Relaxed crystal structures

RuSi (Pm-3m), relaxed in r2SCANh:
{"group": "Pm-3m", "cell": {"a": 2.903}, "sites": [["Ru", "1a", 0, 0, 0], ["Si", "1b", 0.5, 0.5, 0.5]]}

RuSi (Pnma), relaxed in r2SCAN+rVV10:
{"group": "Pnma", "cell": {"a": 5.727, "b": 2.952, "c": 6.314}, "sites": [["Ru", "4c", 0.0116, 0.25, 0.1959], ["Si", "4c", 0.1821, 0.25, 0.553]]}

RuAl (Pm-3m), relaxed in r2SCAN+rVV10:
{"group": "Pm-3m", "cell": {"a": 2.976}, "sites": [["Ru", "1a", 0, 0, 0], ["Al", "1b", 0.5, 0.5, 0.5]]}

RuSi (P4/nmm), relaxed in r2SCAN+rVV10:
{"group": "P4/nmm", "origin": 2, "cell": {"a": 3.077, "c": 5.517}, "sites": [["Ru", "2c", 0.25, 0.25, 0.1871], ["Si", "2c", 0.25, 0.25, 0.6323]]}

RuSi (Cmcm), relaxed in r2SCAN+rVV10:
{"group": "Cmcm", "cell": {"a": 3.065, "b": 8.545, "c": 3.97}, "sites": [["Ru", "4c", 0, 0.129, 0.25], ["Si", "4c", 0, 0.408, 0.25]]}
